Relaxed point defects in In8As7P (F-43m)

Each is one defect in a periodic cell, named by the atoms that it adds and removes. Nearby atoms may have rearranged, and its site needn't be the most stable one. Unless it was free, the lattice is the bulk crystal's, which may come from another functional.

One interstitial N atom (As28In32NP4, net moment 1 μB), relaxed in r2SCAN+rVV10 with the lattice free:
65
Lattice="0 -0.0437 -12.0835 12.2671 0 0 0 -12.0835 -0.0437" pbc="T T T"
As 2.97 -9.045 -12.067
In 4.311 -1.466 -10.67
In 1.448 -10.567 -10.569
In 4.597 -7.588 -10.601
In 10.756 -7.501 -10.612
In 1.482 -4.628 -10.607
In 7.626 -4.522 -10.605
In 10.756 -1.561 -10.576
In 7.842 -10.523 -10.525
As 6.048 -2.934 -9.203
As 6.142 -9.101 -9.103
As 12.212 -9.048 -9.05
As 3.078 -6.069 -9.082
As 9.151 -6.05 -9.091
As 0.009 -3.075 -9.061
As 2.97 -12.065 -9.047
As 9.286 -0.042 -9.005
In 4.597 -10.599 -7.59
In 1.539 -7.568 -7.57
In 10.699 -4.562 -7.574
In 4.643 -4.542 -7.594
In 7.626 -1.531 -7.614
In 10.756 -10.61 -7.503
In 7.615 -7.547 -7.549
In 1.482 -1.53 -7.508
As 3.078 -9.08 -6.071
As 9.151 -9.089 -6.052
P 6.105 -6.067 -6.069
As 12.248 -6.067 -6.069
As 3.078 -3.054 -6.067
As 9.151 -3.045 -6.086
P 0.007 -0.025 -6.047
As 6.134 -0.025 -6.047
In 1.482 -10.605 -4.63
In 10.699 -7.572 -4.564
In 1.539 -4.567 -4.569
In 7.615 -4.587 -4.589
In 10.756 -1.524 -4.635
In 7.626 -10.603 -4.524
In 4.643 -7.592 -4.544
In 4.597 -1.535 -4.548
As 9.286 -12.092 -3.134
As 0.009 -9.059 -3.077
As 3.078 -6.065 -3.056
As 12.212 -3.086 -3.088
As 2.97 -0.069 -3.091
As 9.151 -6.084 -3.048
As 6.142 -3.034 -3.036
As 6.048 -9.2 -2.936
In 10.756 -10.574 -1.563
In 1.448 -1.567 -1.569
In 7.842 -1.611 -1.613
In 4.311 -10.668 -1.468
In 7.626 -7.612 -1.533
In 1.482 -7.506 -1.532
In 10.756 -4.633 -1.526
In 4.597 -4.546 -1.537
As 2.97 -3.089 -0.071
As 9.286 -9.002 -0.044
P 0.007 -6.045 -0.027
As 6.134 -6.045 -0.027
As 9.286 -3.088 -0.011
As 0.009 -0.004 -0.006
N 5.078 -0.003 -0.006
P 6.705 -0.003 -0.006
